Relaxed point defects in Tb2SeF4 (R-3m)

Each is one defect in a periodic cell, named by the atoms that it adds and removes. Nearby atoms may have rearranged, and its site needn't be the most stable one. Unless it was free, the lattice is the bulk crystal's, which may come from another functional.

F in place of one Tb atom (F29Se7Tb13, charge -4), loosely relaxed in r2SCAN:
49
Lattice="-1.9775 -5.7087 7.4329 -5.9326 -1.1417 -7.4329 3.9551 -4.567 -7.4329" pbc="T T T"
F -1.977 -5.699 -12.01
Se -1.936 -8.282 -7.484
Se -4.313 -4.432 -7.51
Se 0.302 -4.369 -7.495
F -1.987 -5.626 -6.58
Tb -0.151 -6.793 -5.513
Tb -3.819 -6.727 -5.538
Tb -1.95 -3.579 -5.537
Tb -2.006 -10.332 -5.415
Tb -5.985 -3.363 -5.419
Tb 2.056 -3.406 -5.426
F -3.951 -9.045 -5.313
F -5.932 -5.733 -5.267
F 1.917 -5.728 -5.323
F -3.893 -2.321 -5.306
F -0.024 -2.282 -5.295
F 0.03 -4.564 -4.491
F -3.978 -4.544 -4.476
F -1.962 -8.1 -4.441
F -1.979 -5.78 -4.437
F -3.931 -6.815 -3.258
F -1.936 -3.526 -3.264
F -1.838 -10.202 -3.184
F -0.067 -6.833 -3.241
F -5.895 -3.601 -3.199
F 1.804 -3.366 -3.206
F -3.955 -9.056 -2.263
F 0.09 -9.047 -2.291
F 1.899 -5.752 -2.278
F -3.852 -2.343 -2.288
F -0.12 -2.238 -2.301
F -5.888 -5.811 -2.246
Tb 0.036 -4.57 -2.152
Tb -5.924 -8.097 -2.115
Tb -2.002 -8.033 -2.134
Tb 2.077 -7.931 -2.11
Tb -3.962 -4.531 -2.134
Tb -2.064 -1.079 -2.105
F -1.986 -5.721 -1.996
Se -3.927 -6.934 -0.03
Se 0.07 -6.788 -0.037
Se -2.071 -3.412 -0.041
Tb -1.973 -5.718 1.975
F -3.921 -4.56 2.139
F -0.034 -6.87 3.053
F -3.936 -6.833 3.064
F -1.97 -3.405 3.054
F -1.953 -5.677 4.209
Se -1.963 -5.691 7.316

F in place of one Tb atom (F29Se7Tb13, charge -3, atomic moments summing to 0.7 μB), loosely relaxed in r2SCAN:
49
Lattice="-1.9775 -5.7087 7.4329 -5.9326 -1.1417 -7.4329 3.9551 -4.567 -7.4329" pbc="T T T"
F -1.995 -5.669 -11.968
Se -1.959 -8.806 -7.647
Se -4.073 -4.449 -7.423
Se 0.127 -4.403 -7.378
F -1.974 -6.612 -6.799
Tb -0.105 -6.756 -5.496
Tb -3.862 -6.713 -5.508
Tb -1.938 -3.359 -5.453
Tb -5.964 -3.358 -5.43
Tb 2.031 -3.397 -5.37
Tb -2.053 -10.325 -5.284
F -0.022 -9.12 -5.302
F -3.94 -9.028 -5.322
F 1.934 -5.71 -5.292
F -3.945 -2.266 -5.33
F -1.947 -5.505 -4.839
F -1.968 -7.955 -4.483
F -4.016 -4.475 -4.453
F -5.901 -7.937 -4.338
F 0.101 -4.496 -4.326
F -0.044 -6.864 -3.252
F -3.769 -6.693 -3.272
F -5.957 -3.597 -3.229
F -1.972 -3.423 -3.203
F -1.858 -10.139 -3.117
F 1.874 -3.316 -3.143
F -5.907 -5.89 -2.439
F -3.939 -8.953 -2.31
F 0.021 -9.07 -2.175
Tb 2.006 -7.981 -2.218
F 1.929 -5.78 -2.219
Tb -3.914 -4.535 -2.218
F -3.935 -2.321 -2.226
F -0.09 -2.247 -2.204
Tb -5.929 -8.102 -2.081
Tb -1.994 -7.98 -2.105
F -1.88 -5.663 -2.115
Tb 0.137 -4.549 -2.063
Tb -2.106 -1.114 -2.057
Se -3.888 -6.859 -0.058
Se 0.049 -6.816 -0.015
Se -2.044 -3.386 -0.044
Tb -1.972 -5.652 1.958
F -0.005 -4.545 2.116
F -1.971 -7.905 2.22
F -2.001 -3.431 2.976
F -4.028 -6.866 3.073
F -2.089 -5.696 4.188
Se -2.013 -5.707 7.334

Se in place of one F atom (F27Se8Tb14, charge -1), loosely relaxed in r2SCAN:
49
Lattice="-1.9775 -5.7087 7.4329 -5.9326 -1.1417 -7.4329 3.9551 -4.567 -7.4329" pbc="T T T"
Se -1.97 -5.705 -11.545
F -3.916 -6.868 -9.531
F 0.002 -6.815 -9.53
F -1.999 -3.446 -9.522
Tb -1.973 -5.706 -8.973
Se -1.898 -8.063 -7.422
Se -4.053 -4.595 -7.426
Se 0.031 -4.467 -7.425
Tb -1.914 -10.301 -5.458
F -3.92 -9.011 -5.485
F 1.858 -5.745 -5.477
Tb -5.986 -3.479 -5.456
Tb 1.963 -3.357 -5.46
F -3.864 -2.374 -5.478
Tb -0.008 -6.871 -5.387
Tb -3.969 -6.836 -5.385
F -1.975 -5.707 -5.424
Tb -1.957 -3.423 -5.385
F 0.029 -9.128 -5.176
F -5.942 -5.743 -5.171
F -0.019 -2.26 -5.175
F -3.87 -4.604 -4.35
F -0.069 -4.621 -4.351
F -5.878 -8.021 -4.336
F -1.99 -7.899 -4.35
F 1.975 -7.941 -4.332
F -2.022 -1.172 -4.337
F -1.707 -10.056 -3.098
F -3.954 -6.885 -3.125
F 0.03 -6.836 -3.127
F -5.87 -3.763 -3.1
F -1.999 -3.41 -3.127
F 1.664 -3.307 -3.094
F -1.973 -5.708 -2.29
F 0.115 -9.046 -2.087
Tb -1.955 -7.983 -2.072
F -5.905 -5.847 -2.085
Tb -3.948 -4.58 -2.07
Tb -0.005 -4.559 -2.07
F -0.126 -2.235 -2.089
Tb -5.981 -8.068 -2.049
Tb 2.079 -8.002 -2.044
Tb -2.008 -1.057 -2.047
Se -3.876 -6.854 -0.015
Se -0.032 -6.792 -0.018
Se -2.017 -3.485 -0.02
Tb -1.978 -5.709 1.988
F -1.972 -5.712 4.242
Se -1.977 -5.712 7.377

Se in place of one Tb atom (F28Se8Tb13, charge +1), relaxed in r2SCAN:
49
Lattice="-1.9775 -5.7087 7.4329 -5.9326 -1.1417 -7.4329 3.9551 -4.567 -7.4329" pbc="T T T"
F -1.985 -5.717 -11.831
Se -1.983 -5.716 -8.638
Se -1.989 -7.831 -7.534
Se -0.18 -4.67 -7.535
Se -3.804 -4.649 -7.536
F -1.992 -5.719 -5.435
Tb -2.003 -10.497 -5.27
F -0.097 -9.179 -5.279
F -3.81 -9.089 -5.313
Tb -0.038 -6.908 -5.319
Tb -3.998 -6.811 -5.324
F -5.929 -5.619 -5.278
F 1.845 -5.607 -5.323
Tb -1.938 -3.432 -5.316
Tb -6.121 -3.31 -5.264
Tb 2.164 -3.34 -5.262
F -3.996 -2.446 -5.317
F 0.068 -2.358 -5.283
F -5.866 -7.958 -4.348
F -2.009 -7.858 -4.341
F 1.892 -7.946 -4.348
F -0.121 -4.672 -4.341
F -3.832 -4.618 -4.345
F -1.987 -1.244 -4.346
F -1.82 -10.176 -3.14
F -0.047 -6.943 -3.091
F -4.009 -6.772 -3.098
F -5.928 -3.623 -3.135
F -1.891 -3.439 -3.09
F 1.799 -3.353 -3.134
F -3.974 -9.042 -2.277
F -3.87 -2.329 -2.266
F 1.9 -5.772 -2.243
F -1.982 -5.719 -2.2
Tb -5.919 -7.981 -2.069
Tb -2.01 -8.002 -2.097
Tb 1.952 -7.993 -2.068
F -5.962 -5.728 -2.053
Tb 0.014 -4.594 -2.092
Tb -3.948 -4.547 -2.098
F -0.004 -2.263 -2.06
Tb -1.976 -1.171 -2.065
F 0.009 -9.159 -2.034
Se -3.973 -6.868 0.024
Se 0.004 -6.863 0.025
Se -1.983 -3.419 0.022
Se -0.005 -0.01 0.005
Tb -1.988 -5.721 1.955
F -1.989 -5.709 4.224

Se in place of one Tb atom (F28Se8Tb13, charge -1), loosely relaxed in r2SCAN:
49
Lattice="-1.9775 -5.7087 7.4329 -5.9326 -1.1417 -7.4329 3.9551 -4.567 -7.4329" pbc="T T T"
F -1.96 -5.718 -11.916
Se -1.896 -5.632 -7.94
Se -1.952 -8.123 -7.49
Se -4.169 -4.607 -7.486
Se 0.236 -4.431 -7.502
Tb -0.013 -6.899 -5.391
Tb -4.012 -6.83 -5.385
Tb -1.929 -3.431 -5.4
Tb -2.025 -10.369 -5.315
F -3.923 -9.094 -5.287
F 1.936 -5.71 -5.269
Tb 2.081 -3.428 -5.318
Tb -5.978 -3.337 -5.31
F -3.932 -2.342 -5.341
F -5.97 -5.672 -5.209
F 0.036 -2.279 -5.234
F -1.998 -5.726 -5.07
F -1.989 -8.022 -4.4
F 0.014 -4.583 -4.437
F -3.954 -4.527 -4.391
F -1.994 -1.227 -4.374
F -5.862 -7.953 -4.344
F 1.886 -7.965 -4.346
F -3.889 -6.751 -3.186
F -0.135 -6.819 -3.192
F -1.887 -3.517 -3.201
F -1.825 -10.2 -3.144
F -5.94 -3.601 -3.148
F 1.821 -3.337 -3.148
F 1.867 -5.791 -2.251
F -3.813 -2.355 -2.273
F 0.069 -9.061 -2.249
F -3.968 -8.999 -2.237
F -5.916 -5.793 -2.21
F -0.06 -2.256 -2.159
Tb -5.938 -8.048 -2.08
Tb -2.005 -7.995 -2.125
Tb 2.031 -7.969 -2.088
F -1.99 -5.694 -2.108
Tb 0.029 -4.599 -2.138
Tb -3.956 -4.535 -2.121
Tb -2 -1.107 -2.114
Se 1.973 -10.205 -0.065
Se -3.959 -6.877 -0.005
Se -0.009 -6.848 0.004
Se -1.974 -3.389 0.007
Tb -1.98 -5.711 1.954
F -3.974 -4.611 2.165
F -1.984 -5.739 4.202

Se in place of one Tb atom (F28Se8Tb13, charge -3), relaxed in r2SCAN:
49
Lattice="-1.9775 -5.7087 7.4329 -5.9326 -1.1417 -7.4329 3.9551 -4.567 -7.4329" pbc="T T T"
F -1.995 -5.772 -11.906
Se -0.871 -5.69 -7.773
Se 0.428 -3.742 -7.467
Se -2.069 -8.222 -7.412
Se -4.215 -4.583 -7.397
Tb -4.05 -6.826 -5.466
Tb -1.931 -3.532 -5.515
Tb -0.054 -6.965 -5.413
F 1.938 -5.733 -5.442
Tb -5.963 -3.403 -5.38
Tb -2.026 -10.381 -5.331
F -3.916 -2.355 -5.315
F -3.94 -9.126 -5.215
F -2.082 -5.785 -5.159
Tb 2.085 -3.457 -5.227
F 0 -2.252 -5.045
F 0.047 -4.651 -4.593
F -1.961 -8.079 -4.453
F -4.036 -4.572 -4.408
F -5.844 -7.996 -4.264
F 1.829 -7.928 -4.32
F -2.017 -1.156 -4.225
F -1.83 -3.766 -3.327
F -3.814 -6.711 -3.24
F -0.322 -6.689 -3.194
F -5.981 -3.655 -3.159
F -1.924 -10.161 -3.098
F 1.691 -3.371 -3.073
F -3.728 -2.483 -2.631
F 0.084 -8.988 -2.387
F -4.057 -8.958 -2.26
F 1.784 -5.838 -2.308
Tb -2.093 -7.912 -2.238
F -5.869 -5.854 -2.175
F -0.249 -2.228 -2.151
Tb 2.075 -8 -2.056
Tb -4.001 -4.551 -2.115
Tb -0.029 -4.587 -2.094
Tb -6.059 -8.121 -1.976
Tb -2.228 -1.022 -1.954
F -2.061 -5.691 -1.911
Se 1.976 -10.245 -0.044
Se -4.031 -6.912 0.049
Se 0.029 -6.847 0.043
Se -2.03 -3.451 -0.011
Tb -2.039 -5.769 2.042
F -3.97 -4.664 2.16
F -0.129 -4.585 2.257
F -1.909 -5.691 4.261

Se in place of one Tb atom (F28Se8Tb13, charge -5), loosely relaxed in r2SCAN:
49
Lattice="-1.9775 -5.7087 7.4329 -5.9326 -1.1417 -7.4329 3.9551 -4.567 -7.4329" pbc="T T T"
F -1.962 -5.704 -11.934
Se -1.882 -8.608 -7.456
Se -4.665 -4.373 -7.48
Se 0.595 -4.125 -7.48
Se -1.983 -5.615 -7.367
Tb -0.182 -6.844 -5.559
Tb -3.887 -6.675 -5.597
Tb -1.861 -3.532 -5.514
Tb -1.987 -10.4 -5.346
F -3.902 -9.047 -5.291
F 1.898 -5.7 -5.274
Tb 2.118 -3.361 -5.332
Tb -6.045 -3.35 -5.33
F -3.91 -2.36 -5.315
F -1.983 -5.71 -4.628
F -1.912 -8.083 -4.457
F -4.044 -4.546 -4.472
F 0.045 -4.483 -4.482
F -3.815 -6.758 -3.265
F -0.154 -6.742 -3.243
F -1.967 -3.617 -3.219
F -1.833 -10.178 -3.122
F -5.896 -3.598 -3.112
F 1.826 -3.404 -3.109
F 0.132 -8.981 -2.367
F -0.17 -2.246 -2.372
F -3.957 -9.021 -2.32
F -5.875 -5.89 -2.318
F 1.882 -5.806 -2.258
F -3.827 -2.335 -2.315
Tb -1.992 -8.002 -2.17
Tb -3.953 -4.551 -2.16
Tb 0.011 -4.596 -2.167
Tb 2.12 -7.972 -2.051
Tb -2.06 -1.045 -2.058
Tb -5.946 -8.147 -2.047
F -1.988 -5.722 -1.948
Se -3.924 -7.023 -0.027
Se 0.093 -6.732 0
Se -2.169 -3.394 -0.017
Tb -1.975 -5.706 1.994
F -1.954 -7.921 2.183
F -3.903 -4.623 2.179
F -0.071 -4.591 2.233
F -3.976 -6.878 3.102
F 0.007 -6.894 3.134
F -1.976 -3.388 3.114
F -1.98 -5.7 4.221
Se -1.943 -5.733 7.347

Se in place of one Tb atom (F28Se8Tb13, charge -2, atomic moments summing to 0.7 μB), loosely relaxed in r2SCAN:
49
Lattice="-1.9775 -5.7087 7.4329 -5.9326 -1.1417 -7.4329 3.9551 -4.567 -7.4329" pbc="T T T"
F -2.008 -5.748 -11.925
Se -1.301 -5.456 -7.683
Se 0.586 -4.076 -7.602
Se -2.017 -8.213 -7.41
Se -4.223 -4.608 -7.366
Tb -0.094 -6.944 -5.405
Tb -4.067 -6.846 -5.414
F 1.893 -5.727 -5.353
Tb -2.017 -3.514 -5.419
Tb -2.044 -10.37 -5.346
F -3.956 -9.121 -5.267
Tb -6.009 -3.387 -5.34
F -3.974 -2.338 -5.315
Tb 2.064 -3.452 -5.243
F 0.005 -2.303 -5.217
F -2.12 -5.792 -4.994
F -0.027 -4.615 -4.536
F -1.987 -8.088 -4.427
F -2.006 -1.248 -4.4
F -5.873 -8.022 -4.296
F 1.852 -7.938 -4.317
F -4.015 -4.514 -4.339
F -1.819 -10.211 -3.158
F -3.893 -6.761 -3.195
F -0.254 -6.725 -3.2
F -1.867 -3.558 -3.216
F -5.966 -3.609 -3.133
F 1.761 -3.397 -3.088
F 0.119 -8.99 -2.404
F -3.974 -9.025 -2.28
F 1.817 -5.811 -2.256
F -3.781 -2.36 -2.326
Tb -2.039 -7.933 -2.204
F -5.924 -5.837 -2.205
Tb -1.991 -1.074 -2.172
Tb 2.069 -7.965 -2.062
Tb -0.004 -4.599 -2.106
Tb -4.013 -4.512 -2.073
F -0.085 -2.276 -2.121
Tb -5.937 -8.114 -2.013
F -2.054 -5.663 -2.031
Se 1.965 -10.223 -0.072
Se -3.983 -6.949 -0.008
Se -0.03 -6.842 0.006
Se -2.048 -3.402 0.012
Tb -2.023 -5.765 1.961
F -3.971 -4.661 2.168
F -0.106 -4.584 2.28
F -1.99 -5.793 4.196

Se in place of one Tb atom (F28Se8Tb13, charge -4, atomic moments summing to 0.7 μB), loosely relaxed in r2SCAN:
49
Lattice="-1.9775 -5.7087 7.4329 -5.9326 -1.1417 -7.4329 3.9551 -4.567 -7.4329" pbc="T T T"
F -1.956 -5.802 -11.875
Se -0.995 -5.715 -7.837
Se -2.076 -8.399 -7.368
Se -4.227 -4.547 -7.404
Se 0.551 -3.658 -7.428
Tb -1.829 -3.604 -5.66
Tb -0.079 -6.953 -5.478
Tb -4.043 -6.828 -5.46
F 1.965 -5.75 -5.415
Tb -5.935 -3.41 -5.369
Tb -2.003 -10.43 -5.298
F -3.86 -2.396 -5.325
F -3.936 -9.145 -5.181
F -2.087 -5.805 -5.157
Tb 2.111 -3.469 -5.209
F -0.002 -2.235 -5.02
F 0.068 -4.668 -4.628
F -1.959 -8.089 -4.442
F -4.083 -4.613 -4.399
F -5.836 -7.99 -4.266
F 1.815 -7.932 -4.321
F -1.82 -3.8 -3.416
F -3.799 -6.712 -3.223
F -0.344 -6.679 -3.222
F -1.965 -10.139 -3.059
F -5.985 -3.655 -3.138
F 1.665 -3.352 -3.069
F -3.723 -2.504 -2.649
F 0.087 -8.979 -2.396
F 1.787 -5.823 -2.367
F -4.086 -8.939 -2.251
Tb -2.091 -7.923 -2.216
F -5.856 -5.865 -2.169
Tb -4.003 -4.558 -2.115
Tb -0.043 -4.573 -2.114
F -0.292 -2.216 -2.15
Tb -6.099 -8.116 -1.978
Tb 2.069 -7.984 -2.049
F -2.06 -5.684 -1.903
Tb -2.324 -1.011 -1.873
Se 0.078 -6.665 0.012
Se -2.065 -3.435 -0.019
Se -3.993 -6.916 0.055
Tb -2.052 -5.759 2.063
F -3.972 -4.644 2.138
F -0.148 -4.575 2.262
F -4 -6.776 3.264
F -1.868 -5.665 4.269
Se -1.995 -5.713 7.406

Tb in place of one F atom (F27Se7Tb15, charge +2, atomic moments summing to 1.7 μB), loosely relaxed in r2SCAN:
49
Lattice="-1.9775 -5.7087 7.4329 -5.9326 -1.1417 -7.4329 3.9551 -4.567 -7.4329" pbc="T T T"
F -2.01 -5.696 -11.732
F -1.949 -7.991 -10.54
F -3.971 -4.575 -10.518
F -0.034 -4.533 -10.536
F -3.925 -6.886 -9.607
F -2.026 -3.435 -9.567
Tb -1.97 -5.697 -9.479
Se -3.94 -11.387 -7.445
Se -2.012 -7.924 -7.404
Se -3.96 -4.566 -7.394
Se -0.028 -4.6 -7.411
Tb 0.292 -7.018 -5.74
Tb -4.269 -6.946 -5.611
Tb -2.005 -3.133 -5.641
Tb -1.998 -10.243 -5.39
Tb 1.995 -3.454 -5.378
Tb -5.901 -3.387 -5.387
F 2.045 -5.709 -5.323
F -3.945 -9.128 -5.204
F 0.019 -2.305 -5.225
F -3.995 -2.25 -5.187
F -1.747 -8 -4.326
F 1.878 -7.936 -4.294
F 0.087 -4.69 -4.306
F -3.928 -4.659 -4.243
Tb -1.934 -5.747 -4.028
F -3.78 -6.937 -3.273
F -1.926 -3.545 -3.282
F -0.135 -6.739 -3.009
F -5.914 -5.733 -2.269
F 0.006 -9.126 -2.226
F -3.907 -2.253 -2.203
F -0.019 -2.277 -2.219
Tb -1.941 -1.101 -2.051
Tb -5.967 -7.995 -2.031
Tb 1.978 -8.021 -2.041
Tb -1.997 -8.137 -1.931
Tb -4.124 -4.451 -1.882
Tb 0.149 -4.522 -1.938
F -2.106 -5.634 -1.832
Se -4.05 -6.79 -0.058
Se -1.872 -3.398 -0.058
Se -0.083 -6.94 -0.024
Tb -1.983 -5.761 2.048
F -3.904 -4.632 2.039
F -0.111 -4.509 2.207
F -3.959 -6.821 3.115
F -0.027 -6.841 3.13
F -1.987 -5.696 4.308

Tb in place of one F atom (F27Se7Tb15, charge +4), loosely relaxed in r2SCAN:
49
Lattice="-1.9775 -5.7087 7.4329 -5.9326 -1.1417 -7.4329 3.9551 -4.567 -7.4329" pbc="T T T"
Tb -1.98 -5.686 -10.933
F -0.494 -6.589 -9.472
F -3.501 -6.527 -9.467
F -1.934 -3.944 -9.464
Tb -1.981 -5.686 -7.94
Se -2.113 -8.269 -7.38
Se 0.363 -4.51 -7.394
Se -4.161 -4.283 -7.392
F -1.978 -5.677 -5.758
Tb -1.714 -10.335 -5.704
Tb -6.144 -3.591 -5.7
Tb 1.911 -3.128 -5.692
F 0.039 -9.082 -5.283
Tb 0.069 -6.822 -5.251
F -5.931 -5.735 -5.277
Tb -3.988 -6.9 -5.249
Tb -2.037 -3.343 -5.247
F -3.851 -9.629 -4.971
F 2.376 -5.326 -4.975
F -4.463 -2.093 -4.977
F -1.84 -7.66 -4.293
F -3.762 -4.816 -4.296
F -0.332 -4.566 -4.3
F -1.931 -10.227 -3.396
F -5.931 -3.455 -3.397
F 1.931 -3.377 -3.387
F -3.964 -7.297 -3.073
F 0.411 -6.597 -3.078
F -2.375 -3.158 -3.068
F -0.002 -9.004 -2.367
F -5.842 -5.731 -2.364
F -0.081 -2.316 -2.358
F -1.978 -5.682 -2.294
Tb -6.009 -8.001 -2.133
Tb 2.052 -8.017 -2.139
Tb 0.062 -4.551 -2.052
Tb -1.953 -1.025 -2.144
Tb -2.005 -8.011 -2.047
Tb -3.979 -4.486 -2.049
Se -3.934 -6.971 -0.091
Se 0.105 -6.739 -0.09
Se -2.125 -3.356 -0.088
Tb -1.983 -5.685 1.906
F -2.031 -7.946 2.14
F -4 -6.864 2.964
F 0.047 -6.844 2.97
F -1.991 -3.345 2.965
F -1.98 -5.685 4.185
Se -1.978 -5.677 7.294

Tb in place of one F atom (F27Se7Tb15, charge -2), loosely relaxed in r2SCAN:
49
Lattice="-1.9775 -5.7087 7.4329 -5.9326 -1.1417 -7.4329 3.9551 -4.567 -7.4329" pbc="T T T"
F -1.984 -5.703 -11.721
F -2.027 -7.946 -10.526
F -0.01 -4.642 -10.516
F -3.863 -4.53 -10.512
Tb -1.968 -5.702 -9.443
Se -3.97 -4.514 -7.453
Se -2.025 -8.002 -7.444
Se 0.043 -4.59 -7.436
Tb -4.019 -6.879 -5.642
Tb 0.034 -6.862 -5.63
Tb -2.003 -3.347 -5.64
Tb -1.975 -10.259 -5.38
Tb -5.938 -3.431 -5.382
Tb 1.969 -3.426 -5.362
F -3.948 -9.158 -5.204
F 2.008 -5.692 -5.227
F -3.999 -2.259 -5.219
F -4.08 -4.57 -4.281
F -1.882 -8.114 -4.246
F 0.09 -4.477 -4.234
Tb -1.986 -5.71 -3.827
F -3.98 -6.917 -3.279
F -2.027 -3.39 -3.266
F 0.025 -6.807 -3.18
F 0.044 -9.15 -2.282
F -5.953 -5.73 -2.283
F -0.002 -2.273 -2.268
F -3.96 -2.29 -2.156
F -3.928 -9.133 -2.134
Tb -5.93 -8.005 -2.083
Tb 2 -7.982 -2.055
F 1.984 -5.696 -2.145
Tb -1.979 -1.14 -2.072
Tb -1.938 -8.036 -1.964
Tb -3.989 -4.565 -1.98
Tb 0.023 -4.552 -1.957
F -1.933 -5.724 -1.478
Se 0.046 -7.026 -0.003
Se -4.112 -6.816 -0.047
Se -1.876 -3.307 -0.033
Tb -1.982 -5.715 1.997
F -3.915 -4.58 2.048
F -2.003 -7.964 2.104
F -0.047 -4.582 2.08
F -0.082 -6.902 3.086
F -3.969 -6.759 3.089
F -1.928 -3.463 3.114
F -1.971 -5.733 4.267
Se -1.976 -5.701 7.411

Tb in place of one F atom (F27Se7Tb15, charge -4), loosely relaxed in r2SCAN:
49
Lattice="-1.9775 -5.7087 7.4329 -5.9326 -1.1417 -7.4329 3.9551 -4.567 -7.4329" pbc="T T T"
F -1.798 -5.844 -11.779
F -3.647 -4.543 -10.598
F -2.234 -7.865 -10.456
F -0.037 -6.714 -9.816
Tb -2.013 -5.684 -9.414
F -1.954 -3.394 -9.363
Se 0.194 -4.746 -7.559
Se -2.14 -8.089 -7.513
Se -4.075 -4.598 -7.507
Tb -1.927 -3.692 -6.099
Tb -3.983 -6.968 -5.773
Tb -0.072 -6.945 -5.849
Tb -1.983 -10.409 -5.409
Tb 1.885 -3.484 -5.374
F -3.848 -2.384 -5.379
F -0.119 -2.32 -5.405
F -3.977 -9.265 -5.189
F -5.905 -5.81 -5.233
Tb -5.833 -3.497 -5.23
F 1.989 -5.704 -5.142
F -1.952 -7.832 -4.552
F 0.146 -4.318 -4.043
Tb -2.053 -5.515 -3.922
F -4.199 -4.377 -3.832
F -4.003 -7.069 -3.406
F -2.08 -10.065 -3.213
F -0.067 -6.819 -3.198
F -1.969 -3.406 -2.832
F 0.031 -9.159 -2.298
F -5.9 -5.699 -2.282
F 0.125 -2.24 -2.288
Tb 1.959 -7.986 -2.071
Tb -5.85 -7.915 -2.126
Tb -1.967 -7.893 -2.122
F 1.864 -5.678 -2.092
Tb -1.915 -1.165 -2.043
Tb 0.012 -4.461 -1.853
Tb -3.908 -4.348 -1.596
F -1.899 -5.599 -1.535
Se -0.049 -7.086 -0.005
Se -7.867 -6.862 -0.041
Se -4.024 -6.748 -0.047
Se -1.722 -3.29 0.121
Tb -2.005 -5.77 2.034
F -3.976 -4.629 2.122
F -0.196 -6.983 3.072
F -1.944 -3.532 3.123
F -3.987 -6.777 3.182
F -1.954 -5.717 4.301

Tb in place of one F atom (F27Se7Tb15, charge +3, atomic moments summing to 0.8 μB), loosely relaxed in r2SCAN:
49
Lattice="-1.9775 -5.7087 7.4329 -5.9326 -1.1417 -7.4329 3.9551 -4.567 -7.4329" pbc="T T T"
Tb -1.97 -5.718 -10.869
F -0.427 -6.593 -9.473
F -3.552 -6.525 -9.46
F -1.921 -3.906 -9.48
Tb -1.963 -5.547 -7.884
Se -2.113 -8.217 -7.364
Se 0.458 -4.58 -7.433
Se -4.232 -4.27 -7.417
Tb -1.732 -10.329 -5.722
Tb -6.155 -3.582 -5.694
Tb 1.905 -3.142 -5.659
F -1.984 -5.716 -5.646
F 0.04 -9.09 -5.281
Tb -3.991 -6.887 -5.272
Tb 0.054 -6.833 -5.269
Tb -2.064 -3.357 -5.335
F -3.856 -9.668 -4.944
F 2.402 -5.314 -4.936
F -4.491 -2.081 -4.945
F -1.837 -7.719 -4.273
F -3.816 -4.795 -4.305
F -0.26 -4.552 -4.342
F -1.926 -10.24 -3.393
F -5.945 -3.455 -3.363
F 1.951 -3.363 -3.358
F -3.967 -7.288 -3.089
F 0.384 -6.602 -3.082
F -2.337 -3.202 -3.06
F 0.009 -9.007 -2.378
F -5.849 -5.716 -2.357
F -0.067 -2.307 -2.384
F -1.986 -5.7 -2.308
Tb -1.951 -1.05 -2.189
Tb -6.002 -7.987 -2.125
Tb 2.044 -7.99 -2.121
Tb -3.979 -4.458 -2.05
Tb 0.043 -4.543 -2.071
Tb -2.003 -8.03 -2.037
Se -3.935 -6.965 -0.115
Se 0.111 -6.736 -0.095
Se -2.13 -3.399 -0.082
Tb -1.994 -5.693 1.903
F -2.04 -7.947 2.096
F -0.019 -4.598 2.158
F -4.009 -6.864 2.93
F 0.041 -6.845 2.97
F -1.998 -3.335 2.979
F -1.973 -5.686 4.174
Se -1.947 -5.677 7.279

Tb in place of one F atom (F27Se7Tb15, charge +1, atomic moments summing to 2.7 μB), loosely relaxed in r2SCAN:
49
Lattice="-1.9775 -5.7087 7.4329 -5.9326 -1.1417 -7.4329 3.9551 -4.567 -7.4329" pbc="T T T"
F -1.981 -5.701 -11.717
F -1.978 -7.974 -10.517
F -3.935 -4.566 -10.51
F -0.008 -4.584 -10.51
Tb -1.97 -5.706 -9.461
Se -1.99 -7.97 -7.414
Se -3.936 -4.563 -7.414
Se -0.008 -4.586 -7.412
Tb -4.228 -6.994 -5.631
Tb 0.262 -7.002 -5.632
Tb -1.988 -3.125 -5.634
Tb -2.011 -10.242 -5.377
Tb 1.963 -3.465 -5.372
Tb -5.894 -3.415 -5.381
F -3.985 -9.178 -5.239
F 2.042 -5.709 -5.245
F -3.99 -2.229 -5.234
F -1.947 -8.068 -4.265
F -4.02 -4.551 -4.278
F 0.061 -4.534 -4.269
Tb -1.979 -5.715 -4.06
F -3.866 -6.826 -3.237
F -0.076 -6.78 -3.207
F -1.991 -3.527 -3.233
F -5.928 -5.726 -2.251
F -3.976 -9.121 -2.165
F 0.02 -9.124 -2.247
F 1.984 -5.738 -2.165
F -3.924 -2.271 -2.168
F -0.015 -2.28 -2.244
Tb -5.959 -7.994 -2.042
Tb 1.999 -8.015 -2.035
Tb -1.957 -1.115 -2.037
Tb -1.979 -8.125 -1.94
Tb -4.064 -4.492 -1.941
Tb 0.12 -4.514 -1.94
F -1.981 -5.71 -1.799
Se -0.045 -6.966 -0.052
Se -4.043 -6.762 -0.058
Se -1.855 -3.405 -0.055
Tb -1.983 -5.715 2.04
F -3.934 -4.622 2.136
F -1.949 -7.955 2.155
F -0.066 -4.553 2.155
F -0.019 -6.855 3.123
F -3.952 -6.839 3.126
F -1.982 -3.431 3.133
F -1.974 -5.713 4.307
Se -1.977 -5.702 7.418
